Relaxed surfaces of Ta3O6N (Cm)

Miller indices refer to the conventional cell with roughly a = 20.8 Å, b = 3.9 Å, c = 11.9 Å, beta = 120.0°. A slab's termination, or an adsorbate's site, needn't be the most stable one. Unless it was free, the lattice is the bulk crystal's, which may come from another functional.

A (110) slab (12 N, 72 O and 36 Ta atoms), relaxed in r2SCAN with the first 46 atoms held:
120
Lattice="11.389 0 0 -2.731 19.2188 0 0 0 22.4374" pbc="T T F"
O 9.178 3.832 8.463
Ta 6.585 7.2 8.483
O 2.118 13.442 8.463
Ta -0.475 16.809 8.483
O 10.359 1.364 8.572
O 3.299 10.973 8.572
N 4.46 8.062 8.741
N 8.789 17.672 8.741
Ta 8.594 2.128 8.781
Ta 1.534 11.737 8.781
O 5.669 5.395 8.872
O -1.391 15.004 8.872
O 6.737 2.778 9.02
O -0.323 12.387 9.02
O 7.744 0.095 9.186
Ta 5.129 3.671 9.184
O 0.684 9.704 9.186
Ta 9.458 13.28 9.184
O 2.907 4.182 9.504
O 7.236 13.791 9.504
O 4.187 1.641 9.605
O 8.516 11.25 9.605
O 10.39 5.819 9.972
O 3.33 15.429 9.972
O 0.824 0.412 10.344
O 5.153 10.021 10.344
O 6.397 7.433 10.458
O -0.663 17.042 10.458
O 8.694 1.905 10.763
Ta 4.253 7.959 10.762
O 1.634 11.515 10.763
Ta 8.582 17.569 10.762
O 2.652 8.862 10.924
O 6.981 18.471 10.924
O 3.612 6.256 11.089
O 7.941 15.866 11.089
N 4.851 3.598 11.213
Ta 0.806 9.48 11.165
N 9.18 13.207 11.213
Ta 5.135 19.09 11.165
O 6.095 0.65 11.372
O -0.965 10.26 11.372
Ta 2.813 4.497 11.451
O 0.213 7.781 11.484
Ta 7.142 14.107 11.451
O 4.542 17.391 11.484
O 2.691 14.982 6.071
O 4.408 9.406 6.536
O -2.64 19.025 6.531
O 5.616 6.966 6.761
O -1.439 16.587 6.756
O 1.91 8.312 6.885
O 6.262 17.946 6.868
Ta 8.152 17.2 7.046
O 8.02 1.357 7.113
O 2.999 5.753 7.06
Ta 3.816 7.587 7.054
O 0.946 10.927 7.096
O 7.348 15.366 7.055
O 5.431 0.291 7.262
O 9.758 9.871 7.267
N 4.081 3.092 7.46
Ta 0.287 9.13 7.454
N 8.445 12.682 7.467
Ta 4.622 18.72 7.454
O 1.727 2.096 7.634
O -0.551 7.353 7.634
O 6.097 11.671 7.632
Ta 2.331 4.117 7.729
O 0.452 4.639 7.749
Ta 6.662 13.738 7.716
O 3.823 17.023 7.707
O 4.848 14.218 7.781
Ta 3.009 15.175 7.751
Ta 3.862 1.095 7.877
Ta 8.192 10.714 7.879
Ta 0.66 0.558 8.148
O 8.262 6.461 8.191
N 6.882 9.187 8.17
Ta 4.992 10.163 8.152
N -0.18 18.822 8.17
Ta 10.155 5.624 8.274
O 1.194 16.121 8.253
O 1.106 5.079 11.712
Ta 3.544 15.598 11.67
Ta 4.413 1.408 11.803
O 2.484 2.44 11.751
Ta 8.739 11.02 11.803
O 6.813 12.077 11.755
O 5.431 14.746 11.767
Ta 1.201 0.829 12.093
O 8.828 6.954 12.092
Ta 5.523 10.423 12.098
O 1.83 16.56 12.149
O 9.896 4.191 12.231
Ta -0.696 6.035 12.182
Ta 7.078 7.561 12.225
Ta 0.005 17.186 12.218
N 7.528 9.588 12.345
O 2.868 13.874 12.296
N 0.491 19.178 12.344
Ta 9.105 2.492 12.498
N 5.137 8.539 12.471
Ta 2.053 12.083 12.498
N -1.887 18.128 12.473
O 11.035 1.717 12.736
O 3.97 11.368 12.733
O 8.421 0.644 12.837
Ta 5.563 4.069 12.895
O 6.318 5.903 12.938
O 1.375 10.294 12.853
Ta -1.489 13.679 12.888
O -0.72 15.512 12.936
O 7.442 3.289 13.029
O 0.405 12.921 13.018
O 3.724 4.64 13.188
O 8.06 14.263 13.183
O 4.956 2.228 13.401
O 9.298 11.846 13.4
O -0.429 6.267 13.866

A (110) slab (12 N, 72 O and 36 Ta atoms), relaxed in r2SCAN with the first 35 atoms held:
120
Lattice="11.389 0 0 -2.731 19.2188 0 0 0 22.4374" pbc="T T F"
O -0.429 6.267 6.071
O 4.956 2.228 6.536
O 9.298 11.846 6.538
O 3.724 4.64 6.749
O 8.06 14.263 6.754
O 7.442 3.289 6.908
O 0.405 12.921 6.92
Ta 5.563 4.069 7.042
O 6.318 5.903 7
Ta -1.489 13.679 7.05
O -0.72 15.512 7.001
O 8.421 0.644 7.1
O 1.375 10.294 7.084
O 11.035 1.717 7.201
O 3.97 11.368 7.204
Ta 9.105 2.492 7.44
Ta 2.053 12.083 7.439
N 5.137 8.539 7.467
N -1.887 18.128 7.465
N 7.528 9.588 7.592
O 2.868 13.874 7.642
N 0.491 19.178 7.593
O 9.896 4.191 7.707
Ta 7.078 7.561 7.713
Ta 0.005 17.186 7.72
Ta 1.201 0.829 7.844
Ta -0.696 6.035 7.755
O 8.828 6.954 7.845
Ta 5.523 10.423 7.839
O 1.83 16.56 7.788
O 2.484 2.44 8.186
O 1.106 5.079 8.226
O 6.813 12.077 8.183
O 5.431 14.746 8.17
Ta 3.544 15.598 8.267
O 4.535 17.255 7.833
Ta 4.402 1.379 8.112
Ta 8.725 11.002 8.116
O 0.238 7.732 8.286
Ta 2.791 4.468 8.367
Ta 7.116 14.078 8.363
O 6.016 0.483 8.47
O -1.02 10.183 8.512
Ta 5.04 18.888 8.507
Ta 0.761 9.418 8.623
N 5.005 3.629 8.776
O 3.613 6.233 8.845
N 9.332 13.233 8.778
O 7.99 15.815 8.86
O 6.912 18.376 8.949
O 2.636 8.881 9.014
Ta 4.204 7.945 9.104
Ta 8.532 17.545 9.097
O 8.76 2.083 9.239
O 1.687 11.668 9.227
O 6.463 7.402 9.507
O -0.554 16.999 9.509
O 0.834 0.493 9.62
O 5.185 10.123 9.632
O 10.42 5.87 9.993
O 3.368 15.534 10.01
O 4.25 1.494 10.194
O 8.542 11.084 10.195
O 2.892 4.258 10.394
O 7.221 13.851 10.383
O 4.893 18.959 10.516
O 0.629 9.521 10.65
Ta 5.211 3.659 10.805
Ta -1.862 13.26 10.817
O 6.817 2.809 10.923
O -0.299 12.326 10.941
O 5.693 5.388 11.096
N 4.363 8.038 11.145
O -1.346 14.98 11.109
N 8.68 17.672 11.127
O 10.458 1.468 11.304
Ta 8.727 2.286 11.28
O 3.334 10.963 11.337
Ta 1.6 11.79 11.299
Ta 6.613 7.17 11.62
Ta -0.449 16.776 11.641
Ta 10.214 5.674 11.717
O 2.137 13.453 11.72
Ta 0.688 0.532 11.757
N 6.874 9.153 11.811
Ta 5.009 10.129 11.763
N -0.18 18.788 11.801
Ta 3.882 1.061 11.95
O 9.242 3.931 11.915
O 8.301 6.471 11.879
O 1.199 16.082 11.947
Ta 8.198 10.664 11.954
Ta 2.352 4.107 12.145
Ta 6.666 13.722 12.146
O 1.769 2.078 12.223
O 0.504 4.665 12.163
O 6.107 11.655 12.217
O 4.855 14.198 12.174
Ta 3.054 15.168 12.344
O 3.798 16.983 12.348
Ta 4.588 18.669 12.294
N 4.117 3.025 12.406
Ta 0.273 9.1 12.397
N 8.446 12.615 12.41
O -0.549 7.33 12.453
O 5.464 0.278 12.554
O 9.77 9.845 12.576
O 8.076 1.275 12.702
Ta 3.754 7.582 12.842
O 7.366 15.332 12.845
Ta 8.057 17.209 12.823
O 3.037 5.707 12.881
O 0.97 10.869 12.855
O 1.902 8.276 12.992
O 6.236 17.917 12.958
O 5.596 6.976 13.228
O -1.491 16.611 13.232
O 4.387 9.381 13.375
O -2.686 19.021 13.355
O 2.853 14.958 14.037

A (110) slab with H2O added as an adsorbate (2 H, 12 N, 73 O and 36 Ta atoms), relaxed in r2SCAN with the first 35 atoms held:
123
Lattice="11.389 0 0 -2.731 19.2188 0 0 0 22.4374" pbc="T T F"
O -0.429 6.267 6.071
O 4.956 2.228 6.536
O 9.298 11.846 6.538
O 3.724 4.64 6.749
O 8.06 14.263 6.754
O 7.442 3.289 6.908
O 0.405 12.921 6.92
Ta 5.563 4.069 7.042
O 6.318 5.903 7
Ta -1.489 13.679 7.05
O -0.72 15.512 7.001
O 8.421 0.644 7.1
O 1.375 10.294 7.084
O 11.035 1.717 7.201
O 3.97 11.368 7.204
Ta 9.105 2.492 7.44
Ta 2.053 12.083 7.439
N 5.137 8.539 7.467
N -1.887 18.128 7.465
N 7.528 9.588 7.592
O 2.868 13.874 7.642
N 0.491 19.178 7.593
O 9.896 4.191 7.707
Ta 7.078 7.561 7.713
Ta 0.005 17.186 7.72
Ta 1.201 0.829 7.844
Ta -0.696 6.035 7.755
O 8.828 6.954 7.845
Ta 5.523 10.423 7.839
O 1.83 16.56 7.788
O 2.484 2.44 8.186
O 1.106 5.079 8.226
O 6.813 12.077 8.183
O 5.431 14.746 8.17
Ta 3.544 15.598 8.267
O 4.528 17.255 7.845
Ta 4.4 1.38 8.112
Ta 8.725 11.007 8.115
O 0.235 7.731 8.292
Ta 2.791 4.469 8.366
Ta 7.125 14.072 8.39
O 6.018 0.485 8.473
O -1.021 10.181 8.511
Ta 5.042 18.894 8.509
Ta 0.755 9.419 8.622
N 5.004 3.628 8.776
O 3.611 6.231 8.84
N 9.353 13.226 8.774
O 7.996 15.821 8.866
O 2.631 8.879 9.011
O 6.911 18.375 8.951
Ta 4.2 7.944 9.099
Ta 8.534 17.547 9.099
O 8.758 2.08 9.239
O 1.677 11.673 9.225
O 6.459 7.402 9.508
O -0.536 17 9.518
O 0.839 0.502 9.621
O 5.168 10.114 9.628
O 10.412 5.868 9.99
O 3.297 15.571 10.009
O 4.248 1.49 10.196
O 8.534 11.077 10.191
O 2.892 4.262 10.394
O 7.317 13.799 10.387
O 4.901 18.976 10.521
O 0.628 9.541 10.651
Ta 5.209 3.664 10.806
Ta 9.475 13.286 10.826
O 6.816 2.811 10.923
O -0.336 12.332 10.943
O 5.686 5.39 11.098
N 4.348 8.034 11.141
O -1.339 14.994 11.125
N 8.686 17.695 11.127
O 10.458 1.475 11.307
Ta 8.725 2.291 11.277
O 3.3 10.975 11.341
Ta 1.554 11.805 11.29
Ta 6.607 7.181 11.624
Ta 10.206 5.681 11.715
Ta 4.978 10.129 11.733
O 2.109 13.478 11.695
O 4.884 14.283 11.708
Ta -0.43 16.764 11.667
Ta 0.691 0.537 11.753
N 6.859 9.15 11.817
N -0.174 18.784 11.814
O 9.238 3.933 11.912
O 8.295 6.474 11.881
Ta 8.184 10.67 11.946
Ta 3.88 1.066 11.953
O 1.214 16.06 12.04
Ta 2.347 4.114 12.144
O 1.777 2.081 12.22
O 0.498 4.666 12.16
O 6.077 11.643 12.159
Ta 6.617 13.733 12.205
Ta 3.139 15.16 12.18
O 3.772 16.996 12.314
Ta 4.586 18.689 12.296
N 4.116 3.031 12.407
O -0.552 7.336 12.442
Ta 0.26 9.111 12.395
N 8.421 12.609 12.422
O 5.464 0.287 12.569
O 9.76 9.846 12.575
O 8.071 1.284 12.707
Ta 3.742 7.591 12.843
O 7.347 15.381 12.766
Ta 8.053 17.23 12.815
O 3.025 5.711 12.887
O 0.951 10.886 12.857
O 1.887 8.287 13
O 6.22 17.929 12.971
O 5.58 6.982 13.23
O -1.497 16.623 13.24
O 4.37 9.392 13.367
O -2.688 19.041 13.355
O 3.437 14.707 13.868
O 5.675 13.587 14.171
H 4.727 14.058 14.155
H 5.535 12.712 14.545

A (110) slab with H2O added as an adsorbate (2 H, 12 N, 73 O and 36 Ta atoms), relaxed in r2SCAN with the first 35 atoms held:
123
Lattice="11.389 0 0 -2.731 19.2188 0 0 0 22.4374" pbc="T T F"
O -0.429 6.267 6.071
O 4.956 2.228 6.536
O 9.298 11.846 6.538
O 3.724 4.64 6.749
O 8.06 14.263 6.754
O 7.442 3.289 6.908
O 0.405 12.921 6.92
Ta 5.563 4.069 7.042
O 6.318 5.903 7
Ta -1.489 13.679 7.05
O -0.72 15.512 7.001
O 8.421 0.644 7.1
O 1.375 10.294 7.084
O 11.035 1.717 7.201
O 3.97 11.368 7.204
Ta 9.105 2.492 7.44
Ta 2.053 12.083 7.439
N 5.137 8.539 7.467
N -1.887 18.128 7.465
N 7.528 9.588 7.592
O 2.868 13.874 7.642
N 0.491 19.178 7.593
O 9.896 4.191 7.707
Ta 7.078 7.561 7.713
Ta 0.005 17.186 7.72
Ta 1.201 0.829 7.844
Ta -0.696 6.035 7.755
O 8.828 6.954 7.845
Ta 5.523 10.423 7.839
O 1.83 16.56 7.788
O 2.484 2.44 8.186
O 1.106 5.079 8.226
O 6.813 12.077 8.183
O 5.431 14.746 8.17
Ta 3.544 15.598 8.267
O 4.513 17.235 7.747
Ta 4.403 1.364 8.103
Ta 8.723 11.006 8.115
O 0.25 7.744 8.236
O 6.009 0.461 8.441
Ta 2.786 4.452 8.362
Ta 7.119 14.084 8.364
O -1.023 10.186 8.518
Ta 5.029 18.845 8.469
Ta 0.755 9.418 8.617
N 5.027 3.628 8.79
O 3.615 6.229 8.833
N 9.329 13.221 8.778
O 8.024 15.792 8.868
O 6.879 18.285 8.889
O 2.629 8.883 9.027
Ta 4.193 7.94 9.092
Ta 8.533 17.54 9.092
O 8.748 2.147 9.233
O 1.675 11.661 9.228
O 6.447 7.399 9.505
O -0.55 16.996 9.51
O 0.909 0.493 9.619
O 5.179 10.124 9.634
O 10.523 6.012 10.017
O 3.377 15.563 10.014
O 4.245 1.483 10.179
O 8.522 11.063 10.194
O 2.845 4.297 10.389
O 7.21 13.839 10.385
O 4.805 18.842 10.471
O 0.601 9.486 10.652
Ta 5.344 3.586 10.791
Ta 9.501 13.258 10.82
O 10.232 0.921 10.853
O -0.328 12.306 10.944
O 6.923 2.73 10.961
O 5.77 5.327 11.097
N 4.371 8.014 11.139
O -1.368 14.967 11.117
N 8.677 17.638 11.124
Ta 8.885 2.19 11.322
O 3.305 10.949 11.34
Ta 1.569 11.787 11.285
Ta 6.562 7.195 11.601
Ta -0.496 16.804 11.648
O 9.281 3.99 11.677
Ta 10.116 5.763 11.697
O 2.106 13.452 11.676
Ta 0.494 0.605 11.808
O 8.303 6.536 11.829
N 6.853 9.149 11.818
Ta 4.984 10.132 11.753
N -0.293 18.81 11.846
Ta 3.801 1.024 11.911
O 1.161 16.101 11.941
Ta 8.189 10.658 11.953
O 1.813 2.084 12.085
Ta 2.489 4.05 12.146
Ta 6.62 13.702 12.141
O 6.073 11.65 12.219
O 4.82 14.2 12.155
Ta 2.998 15.168 12.344
Ta 4.54 18.639 12.261
N 4.158 3.032 12.395
O 0.422 4.498 12.381
Ta 0.26 9.098 12.405
N 8.422 12.592 12.409
O 3.732 16.968 12.426
O 5.393 0.254 12.513
H -0.039 3.631 12.62
O -0.52 7.296 12.555
O 9.754 9.815 12.569
O 8.075 1.214 12.701
O 10.703 2.188 12.815
Ta 3.734 7.583 12.839
Ta 8.021 17.158 12.799
O 3.003 5.715 12.877
O 0.949 10.858 12.855
O 7.333 15.281 12.874
O 6.191 17.859 12.886
O 1.905 8.282 12.984
O 5.576 6.957 13.216
O -1.529 16.581 13.234
O 4.377 9.375 13.37
O 8.618 18.954 13.389
H 10.407 1.845 13.667
O 2.782 14.882 14.024

A (110) slab with H2O added as an adsorbate (2 H, 12 N, 73 O and 36 Ta atoms), relaxed in r2SCAN with the first 35 atoms held:
123
Lattice="11.389 0 0 -2.731 19.2188 0 0 0 22.4374" pbc="T T F"
O -0.429 6.267 6.071
O 4.956 2.228 6.536
O 9.298 11.846 6.538
O 3.724 4.64 6.749
O 8.06 14.263 6.754
O 7.442 3.289 6.908
O 0.405 12.921 6.92
Ta 5.563 4.069 7.042
O 6.318 5.903 7
Ta -1.489 13.679 7.05
O -0.72 15.512 7.001
O 8.421 0.644 7.1
O 1.375 10.294 7.084
O 11.035 1.717 7.201
O 3.97 11.368 7.204
Ta 9.105 2.492 7.44
Ta 2.053 12.083 7.439
N 5.137 8.539 7.467
N -1.887 18.128 7.465
N 7.528 9.588 7.592
O 2.868 13.874 7.642
N 0.491 19.178 7.593
O 9.896 4.191 7.707
Ta 7.078 7.561 7.713
Ta 0.005 17.186 7.72
Ta 1.201 0.829 7.844
Ta -0.696 6.035 7.755
O 8.828 6.954 7.845
Ta 5.523 10.423 7.839
O 1.83 16.56 7.788
O 2.484 2.44 8.186
O 1.106 5.079 8.226
O 6.813 12.077 8.183
O 5.431 14.746 8.17
Ta 3.544 15.598 8.267
Ta 4.396 1.386 8.112
Ta 8.726 11 8.114
O 4.524 17.317 8.15
O 0.241 7.728 8.286
Ta 2.79 4.468 8.365
Ta 7.119 14.08 8.362
O 6.021 0.539 8.52
O -1.02 10.181 8.504
Ta 0.761 9.413 8.623
Ta 5.078 19.025 8.633
N 5.005 3.639 8.778
O 3.607 6.236 8.846
N 9.333 13.233 8.778
O 7.977 15.822 8.855
O 2.638 8.887 9.012
O 6.941 18.413 8.999
Ta 4.203 7.946 9.102
Ta 8.538 17.547 9.102
O 8.732 2.055 9.217
O 1.711 11.696 9.241
O 6.459 7.4 9.51
O -0.547 16.995 9.506
O 0.841 0.491 9.625
O 5.189 10.121 9.633
O 10.399 5.833 9.983
O 3.268 15.337 9.98
O 4.213 1.528 10.185
O 8.555 11.077 10.198
O 2.877 4.26 10.395
O 7.234 13.854 10.383
O 7.758 0.11 10.644
O 0.608 9.481 10.64
Ta 5.185 3.662 10.811
Ta -1.842 13.257 10.811
O -0.259 12.355 10.936
O 6.776 2.802 10.973
O 5.668 5.394 11.1
N 4.354 8.052 11.144
O -1.334 14.975 11.103
N 8.723 17.634 11.133
O 10.413 1.383 11.325
Ta 8.646 2.15 11.322
O 3.362 11.014 11.341
Ta 1.627 11.84 11.349
Ta 6.604 7.161 11.621
Ta -0.43 16.782 11.624
Ta 10.177 5.607 11.699
Ta 0.669 0.52 11.759
O 9.227 3.855 11.824
N 6.877 9.146 11.813
Ta 5.009 10.126 11.759
O 3.913 17.022 11.811
N -0.184 18.778 11.802
Ta 3.86 1.065 11.934
O 8.28 6.441 11.89
O 2.158 13.476 11.932
O 1.244 16.102 11.889
Ta 8.199 10.659 11.954
Ta 2.333 4.106 12.145
Ta 6.687 13.707 12.142
O 4.866 14.205 12.138
O 1.733 2.073 12.216
O 0.478 4.647 12.178
O 6.126 11.647 12.225
Ta 3.13 15.266 12.188
N 4.084 3.029 12.418
O -0.564 7.306 12.404
Ta 0.25 9.06 12.38
N 8.464 12.612 12.404
Ta 4.609 18.654 12.41
O 5.423 0.268 12.517
O 9.77 9.844 12.591
Ta 3.739 7.587 12.838
O 0.982 10.861 12.83
Ta 8.103 17.17 12.828
O 8.062 1.282 12.866
O 3.016 5.715 12.87
O 7.391 15.295 12.875
O 6.273 17.853 12.907
O 1.887 8.274 13.004
O 5.579 6.977 13.229
O -1.439 16.581 13.232
O 4.375 9.387 13.371
O -2.673 18.98 13.367
O 3.149 15.587 13.924
H 3.644 16.984 14.321
O 3.949 17.972 14.4
H 3.173 18.445 14.722

A (110) slab with H2O added as an adsorbate (2 H, 12 N, 73 O and 36 Ta atoms), relaxed in r2SCAN with the first 35 atoms held:
123
Lattice="11.389 0 0 -2.731 19.2188 0 0 0 22.4374" pbc="T T F"
O -0.429 6.267 6.071
O 4.956 2.228 6.536
O 9.298 11.846 6.538
O 3.724 4.64 6.749
O 8.06 14.263 6.754
O 7.442 3.289 6.908
O 0.405 12.921 6.92
Ta 5.563 4.069 7.042
O 6.318 5.903 7
Ta -1.489 13.679 7.05
O -0.72 15.512 7.001
O 8.421 0.644 7.1
O 1.375 10.294 7.084
O 11.035 1.717 7.201
O 3.97 11.368 7.204
Ta 9.105 2.492 7.44
Ta 2.053 12.083 7.439
N 5.137 8.539 7.467
N -1.887 18.128 7.465
N 7.528 9.588 7.592
O 2.868 13.874 7.642
N 0.491 19.178 7.593
O 9.896 4.191 7.707
Ta 7.078 7.561 7.713
Ta 0.005 17.186 7.72
Ta 1.201 0.829 7.844
Ta -0.696 6.035 7.755
O 8.828 6.954 7.845
Ta 5.523 10.423 7.839
O 1.83 16.56 7.788
O 2.484 2.44 8.186
O 1.106 5.079 8.226
O 6.813 12.077 8.183
O 5.431 14.746 8.17
Ta 3.544 15.598 8.267
O 4.534 17.249 7.803
Ta 4.402 1.377 8.11
Ta 8.725 11.002 8.113
O 0.22 7.74 8.329
Ta 2.791 4.468 8.366
Ta 7.115 14.077 8.361
O 6.016 0.478 8.464
O -1.021 10.191 8.515
Ta 5.036 18.874 8.495
Ta 0.759 9.431 8.653
N 5.006 3.628 8.776
O 3.615 6.23 8.845
N 9.332 13.24 8.778
O 7.989 15.815 8.859
O 6.909 18.374 8.945
O 2.636 8.877 9.022
Ta 4.204 7.944 9.101
Ta 8.53 17.544 9.095
O 8.763 2.084 9.243
O 1.684 11.665 9.22
O 6.469 7.396 9.506
O -0.555 17 9.51
O 0.835 0.494 9.62
O 5.189 10.117 9.632
O 10.406 5.803 9.979
O 3.376 15.547 10.011
O 4.25 1.492 10.192
O 8.538 11.104 10.185
O 2.892 4.257 10.395
O 7.211 13.857 10.383
O 4.871 18.906 10.503
O 0.638 9.585 10.685
Ta 5.215 3.658 10.803
Ta -1.865 13.265 10.816
O 6.82 2.808 10.92
O -0.3 12.345 10.948
O 5.7 5.384 11.096
N 4.381 8.027 11.142
O -1.357 14.988 11.107
N 8.678 17.676 11.125
O 10.465 1.476 11.305
Ta 8.728 2.286 11.279
O 3.347 10.965 11.331
Ta 1.597 11.776 11.291
Ta 6.629 7.17 11.61
Ta -0.451 16.773 11.639
Ta 10.217 5.654 11.707
O 2.144 13.451 11.69
Ta 0.687 0.53 11.755
N 6.877 9.148 11.803
Ta 5.005 10.125 11.759
N -0.181 18.787 11.799
Ta 3.881 1.057 11.946
O 9.237 3.923 11.94
O 8.315 6.468 11.874
Ta 8.183 10.674 11.937
O 1.194 16.076 11.946
Ta 2.358 4.1 12.146
Ta 6.664 13.724 12.146
O 1.772 2.076 12.224
O 0.508 4.662 12.173
O 6.107 11.649 12.219
O 4.851 14.192 12.188
Ta 3.043 15.146 12.348
Ta 4.578 18.647 12.286
N 4.121 3.022 12.405
O -0.535 7.339 12.38
N 8.441 12.623 12.414
O 3.788 16.966 12.379
O 5.46 0.27 12.55
Ta 0.289 9.084 12.466
O 9.74 9.865 12.575
O 8.073 1.255 12.681
Ta 3.783 7.563 12.837
O 7.363 15.334 12.847
Ta 8.055 17.21 12.821
O 3.049 5.696 12.889
O 1.008 10.906 12.867
O 1.937 8.266 12.969
O 6.233 17.909 12.954
O 5.623 6.967 13.228
O -1.493 16.612 13.232
O 4.397 9.369 13.377
O -2.689 19.021 13.354
O 2.821 14.914 14.037
O -0.094 9.258 14.702
H -0.936 9.734 14.748
H 0.573 9.879 15.025

A (110) slab with H2O added as an adsorbate (2 H, 12 N, 73 O and 36 Ta atoms), relaxed in r2SCAN with the first 41 atoms held:
123
Lattice="11.389 0 0 -2.731 19.2188 0 0 0 22.4374" pbc="T T F"
O 2.691 14.982 6.071
O 4.408 9.406 6.536
O -2.64 19.025 6.531
O 5.616 6.966 6.761
O -1.439 16.587 6.756
O 1.91 8.312 6.885
O 6.262 17.946 6.868
Ta 8.152 17.2 7.046
O 8.02 1.357 7.113
O 2.999 5.753 7.06
Ta 3.816 7.587 7.054
O 0.946 10.927 7.096
O 7.348 15.366 7.055
O 5.431 0.291 7.262
O 9.758 9.871 7.267
N 4.081 3.092 7.46
Ta 0.287 9.13 7.454
N 8.445 12.682 7.467
Ta 4.622 18.72 7.454
O 1.727 2.096 7.634
O -0.551 7.353 7.634
O 6.097 11.671 7.632
Ta 2.331 4.117 7.729
O 0.452 4.639 7.749
Ta 6.662 13.738 7.716
O 3.823 17.023 7.707
O 4.848 14.218 7.781
Ta 3.009 15.175 7.751
Ta 3.862 1.095 7.877
Ta 8.192 10.714 7.879
Ta 0.66 0.558 8.148
O 8.262 6.461 8.191
N 6.882 9.187 8.17
Ta 4.992 10.163 8.152
N -0.18 18.822 8.17
Ta 10.155 5.624 8.274
O 1.194 16.121 8.253
O 9.178 3.832 8.463
Ta 6.585 7.2 8.483
O 2.118 13.442 8.463
Ta -0.475 16.809 8.483
O 10.389 1.367 8.607
O 3.315 10.958 8.582
Ta 8.608 2.108 8.721
Ta 1.553 11.758 8.679
N 4.343 8.065 8.79
N 8.668 17.672 8.791
O 5.659 5.402 8.877
O -1.385 15 8.876
O 6.711 2.764 9.001
O -0.346 12.339 8.996
Ta 5.142 3.665 9.103
Ta 9.476 13.27 9.101
O 4.974 19.168 9.244
O 0.599 9.52 9.259
O 2.804 4.262 9.522
O 7.187 13.856 9.523
O 4.192 1.551 9.661
O 8.513 11.14 9.666
O 10.494 5.929 9.969
O 3.372 15.449 9.967
O 0.833 0.502 10.26
O 5.153 10.164 10.261
O 6.393 7.397 10.461
O -0.625 16.993 10.47
O 8.635 1.842 10.733
O 1.65 11.638 10.698
Ta 4.119 7.989 10.822
Ta 8.48 17.591 10.825
O 2.532 8.871 10.941
O 6.883 18.429 10.994
N 4.944 3.674 11.134
O 3.569 6.267 11.103
N 9.315 13.249 11.146
O 7.954 15.854 11.096
O 5.986 0.589 11.384
Ta 0.674 9.392 11.395
O -1.083 10.192 11.389
Ta 5.048 19.08 11.394
Ta 2.77 4.523 11.641
Ta 7.118 14.142 11.634
Ta 3.521 15.619 11.693
Ta 4.364 1.438 11.789
O 2.482 2.504 11.788
O 9.823 4.165 11.8
Ta 8.68 11.05 11.795
O 6.812 12.133 11.793
O 1.067 5.121 11.928
O 5.414 14.776 11.926
O 4.46 17.364 11.889
Ta 1.203 0.845 12.023
O 0.13 7.744 11.955
Ta 5.504 10.466 12.035
O 8.788 6.963 12.074
O 1.789 16.547 12.137
Ta -0.829 5.944 12.17
Ta 7.028 7.585 12.211
Ta -0.013 17.186 12.216
N 7.47 9.623 12.344
O 2.853 13.9 12.336
N 0.458 19.211 12.339
N 5.082 8.606 12.442
Ta 2.075 12.135 12.412
Ta 9.133 2.554 12.469
N -1.92 18.182 12.454
O 11.04 1.745 12.64
O 3.938 11.393 12.683
Ta 5.623 4.085 12.824
Ta -1.414 13.669 12.838
O 8.358 0.713 12.943
O 7.438 3.385 12.886
O 1.31 10.338 12.891
O 6.278 5.977 12.975
O 0.418 12.948 12.996
O -0.739 15.551 12.969
O 3.728 4.655 13.247
O 8.088 14.259 13.241
O 4.969 2.287 13.366
O 9.296 11.877 13.377
O 10.485 5.655 13.913
H 10.002 4.311 14.345
O 9.712 3.31 14.442
H 10.487 2.853 14.784
